Relaxed point defects in Ag2CdGeS4 (Pna21)

Each is one defect in a periodic cell, named by the atoms that it adds and removes. Nearby atoms may have rearranged, and its site needn't be the most stable one. Unless it was free, the lattice is the bulk crystal's, which may come from another functional.

One interstitial Cd atom (Ag16Cd9Ge8S32, charge +1, atomic moments summing to 0.7 μB), loosely relaxed in r2SCAN:
65
Lattice="0 8.0412 -6.6392 0 8.0412 6.6392 13.8203 0 0" pbc="T T T"
S 2.367 7.854 -6.124
S 9.274 7.937 -5.994
Cd 2.385 8.002 -3.617
Cd 9.049 8.086 -3.476
Ge 12.58 10.165 -3.481
Ag 12.878 6.056 -3.448
Ge 5.78 10.039 -3.393
Ag 5.896 5.939 -3.316
Cd 2.347 11.982 -3.305
S 4.669 3.804 -2.68
S 11.6 3.971 -2.679
S 11.538 8.308 -2.743
S 11.655 12.024 -2.7
S 4.741 8.177 -2.633
S 0.887 9.936 -2.648
S 7.861 10.128 -2.607
S 4.783 11.876 -2.623
S 1.455 5.968 -2.493
S 8.217 6.039 -2.278
Ag 13.691 7.81 -1.298
Ag 4.732 3.945 -0.19
Ag 1.074 1.977 -0.103
Cd 11.658 4.246 -0.129
Ge 8.146 6.059 -0.051
Ag 11.283 8.271 -0.078
Ag 8.005 10.214 -0.081
Ag 4.878 12.093 -0.14
Cd 11.698 12.19 -0.147
Ge 1.3 14.002 -0.129
Ge 8.232 14.134 -0.059
Ag 8.082 2.073 -0.039
Ge 1.429 5.803 0.019
Cd 4.792 7.968 -0.026
Ag 1.184 9.969 0.023
S 2.39 12.168 0.517
S 9.275 12.284 0.642
S 9.231 4.239 0.659
S 6.055 5.91 0.693
S 12.974 6.226 0.675
S 2.388 7.846 0.704
S 9.012 7.963 0.728
S 13.046 14.18 0.658
S 2.436 3.864 0.839
S 6.16 14.039 0.773
S 5.772 1.969 1.034
S 12.586 2.121 0.954
S 5.735 10.047 1.047
S 12.639 10.134 1.009
Cd 2.286 11.883 3.036
Ag 9.184 12.072 3.13
Ag 9.218 4.053 3.159
Ag 5.936 5.99 3.231
Ag 12.783 6.209 3.192
Ag 2.287 8.054 3.198
Ge 12.619 10.157 3.249
Cd 9.119 8.149 3.274
Ge 5.749 10.01 3.268
S 4.728 8.146 3.967
S 11.575 8.311 3.955
S 0.893 10.015 4.01
S 7.825 10.162 4.068
S 1.271 6 4.294
S 8.224 6.052 4.359
Ag 11.682 8.092 6.445
Cd 4.886 7.962 6.485

One interstitial Ge atom (Ag16Cd8Ge9S32, charge +2), loosely relaxed in r2SCAN:
65
Lattice="0 8.0412 -6.6392 0 8.0412 6.6392 13.8203 0 0" pbc="T T T"
S 2.303 7.814 -5.999
S 9.194 7.96 -5.941
Ag 2.232 7.925 -3.52
Ag 12.706 6.075 -3.372
Cd 9.046 8.129 -3.402
Ge 5.684 9.999 -3.409
Ag 5.857 5.942 -3.34
Ge 12.526 10.043 -3.314
Cd 2.084 11.699 -3.1
S 4.635 8.153 -2.7
S 4.622 11.86 -2.683
S 4.635 3.837 -2.579
S 11.553 3.898 -2.606
S 11.482 8.192 -2.645
S 7.735 10.132 -2.564
S 11.575 11.923 -2.596
S 0.774 9.736 -2.469
S 1.207 5.957 -2.284
S 8.163 6.041 -2.258
Cd 4.928 8.138 -0.221
Ag 4.714 12.178 -0.194
Ag 4.643 4.135 -0.063
Cd 11.611 4.084 -0.065
Ge 1.124 5.954 -0.09
Ag 11.559 8.095 -0.15
Cd 4.761 16 -0.065
Ag 1.013 1.86 -0.023
Ag 7.974 2.061 -0.022
Ge 8.22 6.091 -0.048
Ag 7.956 10.14 -0.01
Cd 11.635 12.134 -0.048
Ge 1.237 14.004 -0.023
Ge 8.194 14.14 -0.01
Ag 1.054 10.011 0.068
S 9.17 4.221 0.698
S 12.915 6.129 0.747
S 2.366 7.739 0.657
S 9.16 7.963 0.696
S 2.307 12.165 0.671
S 9.195 12.267 0.694
S 12.974 14.146 0.732
S 2.211 4.163 0.82
S 6.068 6.067 0.754
S 6.096 14.037 0.759
S 5.636 2.04 1.013
S 12.598 2.052 1.1
S 12.574 10.057 1.088
S 5.628 10.152 1.074
Ge 3.588 5.969 2.081
Ag 9.167 3.983 3.193
Cd 2.232 11.961 3.214
Ag 9.146 12.065 3.186
Ag 12.703 6.075 3.29
Ag 2.111 8.026 3.275
Cd 9.125 8.149 3.252
Ge 5.686 10.051 3.299
Ge 12.571 10.093 3.313
Ag 6.015 6.063 3.394
S 4.62 8.192 4.008
S 11.564 8.231 4.027
S 0.865 10.012 4.088
S 7.765 10.125 4.076
S 1.222 5.911 4.36
S 8.272 6.044 4.398
Ag 11.611 8.089 6.532

One interstitial Ge atom (Ag16Cd8Ge9S32, charge +1, atomic moments summing to 0.6 μB), loosely relaxed in r2SCAN:
65
Lattice="0 8.0412 -6.6392 0 8.0412 6.6392 13.8203 0 0" pbc="T T T"
S 9.198 7.954 -5.954
S 2.291 7.809 -5.923
Ag 2.256 7.954 -3.428
Cd 9.068 8.138 -3.421
Ge 5.69 9.984 -3.394
Ag 5.945 5.951 -3.341
Ag 12.626 6.059 -3.288
Ge 12.559 10.064 -3.319
Cd 2.061 11.878 -3.194
S 4.672 8.124 -2.677
S 4.62 11.827 -2.682
S 4.665 3.856 -2.596
S 11.522 3.87 -2.584
S 11.494 8.235 -2.625
S 7.752 10.121 -2.568
S 11.578 11.932 -2.603
S 0.82 9.843 -2.506
S 1.172 5.96 -2.301
S 8.248 6.044 -2.274
Cd 4.875 8.061 -0.173
Ag 4.699 12.16 -0.193
Ag 4.674 4.073 -0.085
Cd 11.62 4.067 -0.05
Ge 1.129 5.959 -0.099
Ge 8.229 6.096 -0.051
Ag 11.611 8.09 -0.134
Cd 11.632 12.159 -0.06
Ag 1 1.801 -0.048
Ag 8.003 2.086 -0.023
Ag 1.024 10.063 0.035
Ag 7.944 10.089 -0.009
Ge 1.193 14.013 0.045
Ge 8.188 14.138 -0.028
S 2.282 7.798 0.603
S 2.167 4.117 0.722
S 9.203 4.222 0.697
S 12.918 6.111 0.749
S 9.214 7.967 0.682
S 2.295 12.178 0.708
S 9.18 12.255 0.668
S 6.092 14.036 0.743
S 6.108 6.028 0.76
S 12.935 14.142 0.831
S 5.665 2.013 1.023
S 12.595 2.031 1.096
S 5.611 10.117 1.067
S 12.557 10.088 1.086
Ge 3.605 5.937 2.023
Ag 9.167 3.989 3.189
Ag 2.1 8.026 3.211
Cd 9.126 8.149 3.218
Cd 2.242 11.966 3.241
Ag 9.13 12.042 3.156
Ag 12.731 6.083 3.295
Ge 5.678 10.041 3.296
Ge 12.574 10.099 3.309
Ag 5.979 6.024 3.447
S 4.608 8.201 4.013
S 11.561 8.234 4.016
S 0.86 10.01 4.077
S 7.762 10.111 4.07
S 8.272 6.052 4.382
S 1.174 5.987 4.468
Ag 11.62 8.059 6.519
Cd 4.728 7.962 6.575

S in place of one Ag atom (Ag15Cd8Ge8S33, charge +1), loosely relaxed in r2SCAN:
64
Lattice="0 8.0412 -6.6392 0 8.0412 6.6392 13.8203 0 0" pbc="T T T"
S 2.278 7.797 -6.05
S 9.219 7.92 -5.931
Ag 2.286 7.981 -3.601
Cd 9.068 8.121 -3.391
Ge 5.681 9.967 -3.351
Ag 5.873 6.005 -3.318
Ag 12.655 6.158 -3.346
Ge 12.505 10.089 -3.249
Cd 2.21 11.781 -3.03
S 4.68 11.881 -2.717
S 4.675 3.83 -2.636
S 11.539 3.943 -2.609
S 4.622 8.149 -2.599
S 0.806 9.815 -2.561
S 7.755 10.116 -2.552
S 11.476 8.249 -2.521
S 11.547 11.968 -2.548
S 1.184 6.066 -2.337
S 8.172 6.054 -2.221
S 0.725 2.735 -0.363
Ag 4.869 3.914 -0.165
Ag 4.76 12.067 -0.203
Cd 11.603 4.113 -0.051
Ge 1.169 6.044 -0.124
Cd 4.756 7.962 -0.064
Cd 4.713 15.898 -0.076
Ag 7.972 2.04 0.019
Ge 8.128 6.068 0.004
Ag 11.529 8.059 -0.016
Ag 1.094 9.881 -0.017
Ag 7.97 10.122 0
Cd 11.644 12.146 -0.004
Ge 1.291 13.98 -0.04
Ge 8.186 14.11 -0.003
S 2.13 3.995 0.434
S 2.304 12.083 0.611
S 9.158 4.211 0.703
S 9.202 12.245 0.713
S 6.023 5.941 0.771
S 12.956 6.101 0.761
S 2.312 7.736 0.752
S 9.118 7.93 0.754
S 6.101 13.97 0.779
S 13.025 14.106 0.765
S 5.647 1.894 1.068
S 5.645 10.034 1.067
S 12.625 10.063 1.103
S 12.417 2.021 1.185
Cd 2.308 12.149 3.137
Ag 9.137 4.011 3.199
Ag 9.089 12.069 3.208
Ag 5.923 6.032 3.312
Ag 12.745 6.077 3.321
Ag 2.215 8.023 3.282
Cd 9.126 8.128 3.304
Ge 5.686 9.988 3.292
Ge 12.568 10.158 3.316
S 4.652 8.148 4.015
S 11.612 8.276 4.046
S 0.97 10.1 4.021
S 7.765 10.111 4.101
S 1.257 5.932 4.35
S 8.209 6.044 4.41
Ag 11.665 8.004 6.543

S in place of one Cd atom (Ag16Cd7Ge8S33, charge +2), relaxed in r2SCAN:
64
Lattice="0 8.0412 -6.6392 0 8.0412 6.6392 13.8203 0 0" pbc="T T T"
S 2.241 7.821 -5.982
S 9.174 7.919 -5.951
Cd 9.121 8.084 -3.404
Ag 2.229 8.265 -3.41
Ge 12.427 10.185 -3.407
Ag 5.894 5.987 -3.295
Ag 12.697 6.049 -3.34
Ge 5.734 10.036 -3.33
S 1.751 11.934 -3.07
S 11.539 3.873 -2.652
S 4.668 3.833 -2.623
S 4.658 8.191 -2.642
S 11.6 8.28 -2.621
S 7.833 10.102 -2.566
S 4.752 11.9 -2.608
S 11.534 12.062 -2.645
S 1.25 6.136 -2.403
S 0.791 10.23 -2.43
S 8.216 6.024 -2.246
Ge 1.281 5.951 -0.173
Ag 4.776 12.05 -0.179
Ag 4.705 4.065 -0.129
Cd 11.622 4.103 -0.109
Cd 4.76 7.966 -0.1
Ag 11.612 8.044 -0.104
Cd 11.58 12.138 -0.056
Ag 1.112 1.982 -0.026
Ag 7.95 2.072 -0.004
Ge 8.186 6.078 -0.018
Ag 7.945 10.069 -0.026
Ge 8.125 14.11 -0.002
Cd 4.735 16.023 -0.026
Ge 1.242 13.938 0.138
Ag 1.177 9.958 0.191
S 2.303 4.119 0.509
S 13.012 6.077 0.645
S 2.315 7.772 0.65
S 9.198 4.202 0.689
S 9.206 7.931 0.706
S 9.148 12.238 0.679
S 12.943 14.132 0.74
S 6.093 5.992 0.756
S 2.356 12.139 0.774
S 6.038 14.004 0.794
S 12.605 2.042 1.041
S 12.601 10.085 1.033
S 5.648 2.035 1.076
S 5.644 10.029 1.096
Ag 12.757 6.177 3.149
Ag 9.125 4.058 3.188
Ag 2.201 7.933 3.156
Ag 9.098 12.014 3.173
Ag 5.81 5.97 3.306
Cd 9.081 8.082 3.257
Ge 5.666 9.979 3.32
Ge 12.59 10.082 3.266
Cd 2.196 11.976 3.365
S 11.558 8.221 3.99
S 0.866 9.903 4.047
S 4.609 8.139 4.053
S 7.762 10.075 4.095
S 1.153 5.718 4.4
S 8.099 6.018 4.395
Ag 11.58 8.076 6.496

S in place of one Cd atom (Ag16Cd7Ge8S33, charge +1, atomic moments summing to 0.7 μB), relaxed in r2SCAN:
64
Lattice="0 8.0412 -6.6392 0 8.0412 6.6392 13.8203 0 0" pbc="T T T"
S 2.246 7.827 -5.976
S 9.188 7.93 -5.955
Cd 9.123 8.078 -3.41
Ag 2.218 8.272 -3.405
Ge 12.444 10.175 -3.392
Ag 5.879 5.99 -3.301
Ag 12.724 6.039 -3.336
Ge 5.739 10.037 -3.332
S 1.714 11.944 -3.032
S 4.67 3.82 -2.632
S 11.537 3.878 -2.649
S 4.657 8.19 -2.648
S 11.594 8.264 -2.639
S 7.841 10.083 -2.568
S 4.772 11.903 -2.62
S 11.514 12.037 -2.636
S 1.266 6.134 -2.387
S 0.763 10.216 -2.402
S 8.207 6.027 -2.256
Ge 1.291 5.932 -0.152
Ag 4.791 12.042 -0.181
Ag 4.738 4.071 -0.129
Cd 11.626 4.109 -0.104
Cd 4.746 7.952 -0.11
Ag 11.612 8.051 -0.126
Cd 11.585 12.147 -0.061
Ag 1.112 1.988 -0.034
Ag 7.955 2.074 0.003
Ge 8.186 6.083 -0.029
Ag 7.945 10.081 -0.019
Ge 8.138 14.124 -0.018
Cd 4.738 16.021 -0.034
Ge 1.253 13.943 0.128
Ag 1.172 9.957 0.231
S 2.325 4.117 0.503
S 13.011 6.086 0.64
S 9.2 4.214 0.68
S 2.311 7.767 0.665
S 9.208 7.935 0.693
S 9.154 12.252 0.679
S 6.1 5.994 0.753
S 2.364 12.143 0.773
S 6.054 14.012 0.783
S 12.953 14.131 0.752
S 12.606 2.051 1.05
S 12.583 10.086 1.037
S 5.655 2.02 1.075
S 5.641 10.008 1.084
Ag 12.684 6.162 3.136
Ag 9.101 4.043 3.178
Ag 2.183 7.907 3.181
Cd 9.082 8.109 3.238
Ag 9.09 12.009 3.177
Ag 5.848 5.982 3.299
Ge 5.656 9.974 3.309
Ge 12.585 10.087 3.268
Cd 2.204 11.978 3.366
S 4.605 8.129 4.045
S 11.543 8.238 3.996
S 0.863 9.906 4.037
S 7.747 10.075 4.094
S 1.092 5.725 4.421
S 8.144 6.046 4.388
Ag 11.599 8.074 6.505

S in place of one Ge atom (Ag16Cd8Ge7S33, charge +2), loosely relaxed in r2SCAN:
64
Lattice="0 8.0412 -6.6392 0 8.0412 6.6392 13.8203 0 0" pbc="T T T"
S 2.207 7.73 -5.988
S 9.173 7.928 -5.923
Ag 2.187 8.034 -3.48
Ag 12.739 6.129 -3.351
Cd 9.084 8.131 -3.366
Ge 12.584 10.12 -3.357
Cd 2.257 11.882 -3.434
Ag 5.872 6.012 -3.296
Ge 5.648 9.998 -3.338
S 4.642 3.835 -2.678
S 11.576 3.94 -2.648
S 4.589 8.151 -2.644
S 11.56 8.262 -2.64
S 0.86 9.995 -2.555
S 7.73 10.117 -2.556
S 4.641 11.879 -2.599
S 11.574 11.975 -2.62
S 1.238 6.013 -2.253
S 8.184 6.05 -2.253
Ag 4.716 4.07 -0.18
Cd 11.602 4.115 -0.086
Cd 4.736 7.91 -0.108
Ag 11.607 8.074 -0.12
Ag 4.678 12.006 -0.067
Cd 11.59 12.083 -0.08
Ag 1.077 1.99 0
Ag 7.913 2.057 0.026
Ge 1.219 5.983 -0.022
Ge 8.168 6.088 -0.027
Ag 1.165 9.991 0.016
Ag 7.964 10.103 0.015
S 1.238 14.054 -0.029
Ge 8.17 14.107 -0.032
S 2.243 12.329 0.642
S 2.293 4.148 0.691
S 9.172 4.208 0.68
S 2.289 7.812 0.72
S 9.19 7.941 0.705
S 9.193 12.259 0.722
S 13.095 14.179 0.721
S 6.08 5.969 0.767
S 12.962 6.1 0.769
S 6.077 13.979 0.777
S 5.558 2.01 1.068
S 12.587 2.038 1.052
S 5.613 10.002 1.052
S 12.655 10.098 1.059
Ag 9.12 4.017 3.178
Ag 2.188 7.997 3.214
Cd 9.084 8.119 3.243
Ag 9.11 12.028 3.236
Ag 5.879 5.981 3.308
Ag 12.738 6.122 3.291
Ge 5.649 9.986 3.286
Ge 12.587 10.118 3.29
Cd 2.201 11.967 3.342
S 4.608 8.135 4.023
S 11.553 8.271 4.024
S 0.863 9.968 4.08
S 7.722 10.088 4.094
S 8.185 6.042 4.388
S 1.209 6.005 4.567
Cd 4.876 7.948 6.524
Ag 11.548 8.029 6.556

S in place of one Ge atom (Ag16Cd8Ge7S33, charge +1, atomic moments summing to 0.7 μB), loosely relaxed in r2SCAN:
64
Lattice="0 8.0412 -6.6392 0 8.0412 6.6392 13.8203 0 0" pbc="T T T"
S 2.158 7.834 -6.035
S 9.15 7.956 -5.913
Ag 2.161 7.992 -3.505
Ag 12.814 6.129 -3.411
Cd 9.096 8.126 -3.356
Ag 5.832 5.969 -3.299
Ge 5.646 9.987 -3.339
Ge 12.574 10.119 -3.343
Cd 2.226 11.927 -3.336
S 11.569 3.962 -2.662
S 4.656 3.797 -2.605
S 4.582 8.144 -2.639
S 11.561 8.247 -2.645
S 0.848 9.971 -2.559
S 7.738 10.118 -2.571
S 4.659 11.873 -2.607
S 11.567 11.978 -2.607
S 1.274 5.948 -2.251
S 8.16 6.051 -2.249
Ag 4.701 4.041 -0.11
Cd 11.609 4.145 -0.106
Cd 4.715 7.929 -0.098
Ag 11.624 8.085 -0.126
Ag 4.823 11.954 -0.087
Cd 11.646 12.183 -0.064
Cd 4.766 15.96 -0.094
Ag 1.021 2.047 0.006
Ag 7.923 2.088 0.033
Ge 1.23 5.954 -0.02
Ge 8.157 6.087 -0.023
Ag 1.127 9.922 0.02
Ag 8.032 10.127 -0.017
S 1.188 14.099 -0.04
Ge 8.159 14.133 -0.012
S 9.181 4.22 0.682
S 2.286 7.779 0.717
S 9.202 7.933 0.686
S 2.474 11.898 0.722
S 9.212 12.288 0.706
S 12.966 14.32 0.672
S 2.283 4.133 0.756
S 6.071 5.975 0.765
S 12.966 6.109 0.757
S 6.068 13.99 0.774
S 5.572 1.967 1.072
S 12.541 2.079 1.07
S 5.721 9.945 1.091
S 12.608 10.125 1.052
Ag 9.132 4.028 3.191
Ag 2.184 8.067 3.201
Cd 9.072 8.121 3.226
Cd 2.23 11.912 3.229
Ag 9.107 12.042 3.222
Ag 5.877 5.972 3.307
Ag 12.71 6.117 3.284
Ge 5.675 9.979 3.319
Ge 12.581 10.136 3.281
S 4.614 8.122 4.019
S 11.527 8.282 3.973
S 0.833 9.98 4.107
S 7.756 10.091 4.113
S 8.185 6.052 4.404
S 1.206 6.048 4.545
Ag 11.484 8.155 6.483

Ag in place of one S atom (Ag17Cd8Ge8S31, charge +1), relaxed in r2SCAN:
64
Lattice="0 8.0412 -6.6392 0 8.0412 6.6392 13.8203 0 0" pbc="T T T"
S 9.073 8.107 -5.975
S 2.311 7.716 -5.86
Cd 9.078 8.205 -3.413
Ag 12.755 6.048 -3.257
Ag 5.891 6.063 -3.329
Ag 2.27 7.791 -3.343
Ge 5.582 10.102 -3.323
Ge 12.555 10.077 -3.322
Cd 2.135 11.883 -2.998
S 4.601 3.862 -2.778
S 7.715 10.241 -2.704
S 11.513 3.875 -2.603
S 4.648 8.217 -2.601
S 11.515 8.225 -2.636
S 0.847 9.82 -2.604
S 11.573 11.929 -2.559
S 4.615 11.981 -2.575
S 1.232 5.858 -2.165
S 8.192 6.138 -2.239
Ag 5.467 4.192 -0.543
Ag 0.84 1.492 -0.082
Cd 11.607 4.168 -0.063
Ag 11.778 7.957 -0.131
Ag 8.041 10.188 -0.13
Ag 7.648 2.187 0.023
Ge 8.227 6.211 -0.007
Cd 4.677 8.012 -0.041
Ag 0.945 9.766 -0.045
Ag 4.655 12.133 -0.019
Cd 11.614 12.164 -0.005
Ge 1.201 13.961 0.02
Ge 8.144 14.232 -0.036
Ge 1.429 5.632 0.101
S 2.278 7.691 0.641
S 2.18 12.052 0.649
S 9.143 4.27 0.659
S 9.283 8.049 0.675
S 9.155 12.371 0.697
Ag 2.947 3.686 0.771
S 13.099 6.003 0.778
S 6.141 6.112 0.817
S 6.047 14.115 0.752
S 12.945 14.163 0.813
S 5.726 10.064 1.005
S 12.565 2.103 1.09
S 5.157 2.176 1.07
S 12.526 10.072 1.107
Ag 2.135 7.977 3.087
Ag 9.215 4.159 3.164
Cd 9.119 8.202 3.236
Ge 5.667 10.032 3.224
Cd 2.096 11.946 3.195
Ag 9.086 12.11 3.199
Ag 12.72 6.072 3.271
Ge 12.556 10.073 3.334
Ag 5.838 6.08 3.368
S 4.568 8.226 3.958
S 11.542 8.211 4.05
S 0.847 9.931 4.096
S 7.719 10.159 4.094
S 1.204 6.014 4.426
S 8.168 6.128 4.377
Cd 4.696 7.982 6.476
Ag 11.567 8.107 6.573

Ag in place of one S atom (Ag17Cd8Ge8S31, charge +3), loosely relaxed in r2SCAN:
64
Lattice="0 8.0412 -6.6392 0 8.0412 6.6392 13.8203 0 0" pbc="T T T"
S 2.308 7.756 -5.973
S 9.172 8.037 -5.975
Ag 2.307 7.773 -3.503
Cd 8.998 8.176 -3.451
Ag 5.888 6.087 -3.355
Ag 12.563 6.077 -3.39
Ge 5.659 10.034 -3.414
Ge 12.533 10.038 -3.312
S 4.654 3.916 -2.657
S 11.438 8.21 -2.664
S 4.643 11.955 -2.72
S 11.518 3.876 -2.641
S 4.603 8.22 -2.65
S 7.7 10.173 -2.578
Cd 2.161 11.596 -2.555
S 11.59 11.913 -2.591
S 0.78 9.59 -2.496
S 1.1 5.895 -2.338
S 8.179 6.098 -2.259
Ag 5.28 4.038 -0.299
Ag 0.69 1.371 -0.199
Ge 0.981 6.233 -0.23
Ag 11.517 7.966 -0.18
Cd 4.917 8.087 -0.191
Ag 4.757 12.214 -0.179
Ag 11.629 0.102 -0.071
Cd 11.539 4.078 -0.13
Ag 0.814 10.349 -0.098
Ag 7.841 2.118 -0.03
Ge 8.238 6.159 -0.044
Ag 7.939 10.189 -0.023
Cd 11.579 12.123 -0.043
Ge 1.204 13.985 -0.005
Ge 8.2 14.192 -0.035
S 9.155 4.251 0.68
S 9.168 8.032 0.702
S 2.321 12.165 0.701
S 9.16 12.309 0.703
S 6.106 14.089 0.747
S 12.941 14.129 0.747
S 6.137 6.095 0.769
S 12.932 6.08 0.81
S 2.588 7.206 0.842
S 5.483 2.004 1.022
S 12.476 9.984 1.047
S 5.587 10.141 1.028
S 12.629 2.154 1.11
Ag 3.692 5.364 2.138
Ag 9.186 3.971 3.164
Cd 2.254 11.854 3.246
Ag 9.099 12.116 3.185
Ag 6.161 6.411 3.295
Ag 2.127 8 3.256
Cd 9.101 8.177 3.259
Ge 5.658 10.078 3.251
Ge 12.533 10.076 3.269
Ag 12.695 6.082 3.391
S 4.563 8.244 3.957
S 11.546 8.232 4.043
S 0.825 9.966 4.034
S 7.727 10.159 4.055
S 1.238 5.874 4.392
S 8.325 6.03 4.383
Cd 4.732 7.929 6.473

Ag in place of one S atom (Ag17Cd8Ge8S31, charge -1), loosely relaxed in r2SCAN:
64
Lattice="0 8.0412 -6.6392 0 8.0412 6.6392 13.8203 0 0" pbc="T T T"
Cd 4.59 7.949 -6.503
S 9.165 7.912 -5.943
S 2.246 7.877 -5.634
Cd 9.115 8.156 -3.394
Ag 5.887 5.924 -3.334
Ge 5.646 10.038 -3.321
Ge 12.615 10.127 -3.311
Ag 12.659 6.004 -3.144
Ag 2.201 8.24 -3.137
S 4.462 11.802 -2.665
S 11.533 3.743 -2.563
S 4.674 3.792 -2.583
S 4.714 8.124 -2.628
S 11.556 8.281 -2.593
S 0.891 10.305 -2.611
S 11.535 11.958 -2.56
S 7.756 10.125 -2.541
S 1.281 5.926 -2.427
S 8.206 6.069 -2.226
Ge 1.295 5.905 -0.222
Ag 4.556 12.034 -0.17
Ag 4.686 4.002 -0.056
Cd 4.817 7.956 -0.101
Ag 11.56 8.117 -0.1
Ag 1.036 10.127 -0.067
Ag 1.06 1.837 0.023
Ag 8.01 2.079 -0.028
Cd 11.663 4.058 -0.036
Ge 8.173 6.071 0.006
Ag 7.933 10.079 0.007
Cd 11.658 12.211 0.018
Ge 1.12 14.141 -0.028
Ge 8.105 14.11 -0.006
S 2.27 7.849 0.377
S 13.003 6.115 0.547
S 2.235 4.07 0.579
S 9.214 4.222 0.721
S 9.17 7.927 0.749
S 9.16 12.245 0.665
S 6.085 5.95 0.797
S 2.207 12.22 0.762
S 6.016 13.957 0.755
S 12.863 14.152 1.002
S 5.723 1.979 1.085
S 12.525 1.99 1.097
S 5.629 10.042 1.102
S 12.574 10.075 1.103
Ag 3.096 7.149 2.584
Ag 12.81 5.799 3.027
Ag 9.111 4.044 3.235
Cd 1.825 4.68 3.179
Cd 2.231 11.798 3.238
Ag 9.151 12.115 3.157
Cd 9.129 8.081 3.317
Ge 5.707 9.988 3.332
Ge 12.616 9.975 3.328
Ag 5.704 5.873 3.387
S 11.617 8.058 3.965
S 0.89 9.749 4.073
S 7.821 10.13 4.062
S 4.7 8.161 4.161
Ag 1.045 7.118 4.3
S 8.085 6.05 4.402
Ag 11.626 7.952 6.481

Ag in place of one S atom (Ag17Cd8Ge8S31, charge -3), relaxed in r2SCAN:
64
Lattice="0 8.0412 -6.6392 0 8.0412 6.6392 13.8203 0 0" pbc="T T T"
S 2.189 7.909 -6.048
S 9.174 7.927 -6.042
Cd 2.249 11.198 -3.774
Ag 2.208 8.126 -3.539
Cd 8.964 8.081 -3.491
Ag 5.997 5.982 -3.376
Ag 12.667 6.105 -3.324
Ge 12.509 10.13 -3.33
Cd 2.118 4.041 -3.234
Ge 5.688 9.924 -3.25
S 4.682 3.776 -2.734
S 11.406 8.289 -2.723
S 4.629 8.062 -2.592
S 11.543 12.03 -2.637
S 11.481 3.949 -2.532
S 7.787 10.112 -2.52
S 4.564 11.696 -2.545
S 8.252 6.052 -2.269
S 1.163 6.166 -2.336
S 0.651 9.857 -2.328
Ag 5.476 3.578 -0.408
Ag 11.797 8.21 -0.255
Ag 11.662 0.087 -0.054
Ag 8.091 2.181 -0.103
Ag 4.696 11.861 -0.066
Cd 11.634 12.21 -0.096
Ge 1.277 14.016 -0.088
Ge 8.106 14.138 -0.115
Cd 4.62 15.945 -0.083
Ge 1.288 6.016 0.006
Cd 4.427 7.867 0.002
Ag 8.098 10.017 0.026
Cd 11.545 4.242 0.051
Ge 7.877 6.316 0.113
Ag 1.006 10.299 0.134
Ag 1.268 2.368 0.377
S 9.165 12.299 0.6
S 9.127 4.301 0.683
Ag 3.023 4.393 0.696
S 12.919 6.215 0.73
S 9.461 8.033 0.7
S 2.02 8.123 0.722
S 6.023 13.944 0.684
S 12.997 14.162 0.728
S 5.11 5.658 0.897
S 2.339 12.271 0.851
S 5.73 9.835 1.018
S 12.611 2.126 1.081
S 5.87 1.687 1.163
S 12.526 10.212 1.196
Ag 9.082 12.088 3.114
Ag 9.1 4.055 3.153
Ag 1.943 7.933 3.232
Cd 9.212 8.132 3.164
Ge 5.656 9.908 3.238
Ag 5.734 5.868 3.308
Ag 13.007 6.188 3.263
Ge 12.593 10.186 3.424
S 4.545 8.143 4.015
S 7.762 10.073 4.01
S 11.62 8.264 4.072
S 8.07 6.11 4.291
S 0.847 10.054 4.282
S 1.426 5.709 4.358

Ag in place of one S atom (Ag17Cd8Ge8S31, charge +2, atomic moments summing to 0.7 μB), loosely relaxed in r2SCAN:
64
Lattice="0 8.0412 -6.6392 0 8.0412 6.6392 13.8203 0 0" pbc="T T T"
S 9.168 8.047 -5.99
S 2.279 7.8 -5.937
Ag 2.328 7.842 -3.451
Cd 9.018 8.167 -3.453
Ge 5.675 10.023 -3.383
Ag 5.88 6.019 -3.346
Ag 12.631 6.005 -3.322
Ge 12.549 10.057 -3.311
S 4.612 3.893 -2.674
S 11.475 8.198 -2.714
S 4.649 11.924 -2.663
S 11.488 3.853 -2.588
S 4.65 8.19 -2.636
S 7.735 10.176 -2.58
Cd 2.121 11.71 -2.561
S 11.613 11.939 -2.583
S 0.8 9.664 -2.477
S 1.142 5.958 -2.317
S 8.178 6.094 -2.258
Ag 5.255 4.085 -0.319
Ag 0.762 1.518 -0.218
Ag 11.617 7.992 -0.242
Ag 11.642 0.127 -0.073
Ge 1.151 5.507 -0.115
Cd 4.737 8.06 -0.134
Ag 4.765 12.228 -0.091
Ag 7.804 2.104 -0.034
Cd 11.555 4.172 -0.045
Ge 8.239 6.158 -0.036
Ag 7.954 10.143 -0.01
Ag 0.819 10.303 -0.024
Cd 11.571 12.164 -0.035
Ge 1.181 14.037 -0.008
Ge 8.183 14.204 -0.04
S 9.129 4.23 0.671
S 12.974 6.119 0.732
S 9.231 8.01 0.691
S 2.303 12.198 0.664
S 9.135 12.316 0.701
S 6.086 14.152 0.744
S 6.146 6.13 0.775
S 12.926 14.154 0.768
S 2.603 6.994 0.855
S 5.457 2.038 1.044
S 5.593 10.113 1.019
S 12.637 2.16 1.108
S 12.44 10.025 1.074
Ag 3.766 5.181 2.079
Ag 1.999 8.119 2.947
Ag 9.212 4.003 3.168
Ge 5.628 10.059 3.249
Cd 2.172 12.003 3.209
Ag 9.094 12.093 3.198
Ag 12.781 6.072 3.251
Ag 6.08 6.449 3.328
Cd 9.125 8.171 3.252
Ge 12.519 10.071 3.299
S 4.472 8.27 3.942
S 11.568 8.196 4.042
S 0.839 9.993 3.995
S 7.701 10.129 4.052
S 1.271 5.993 4.405
S 8.266 6.043 4.374
Cd 4.682 7.978 6.452
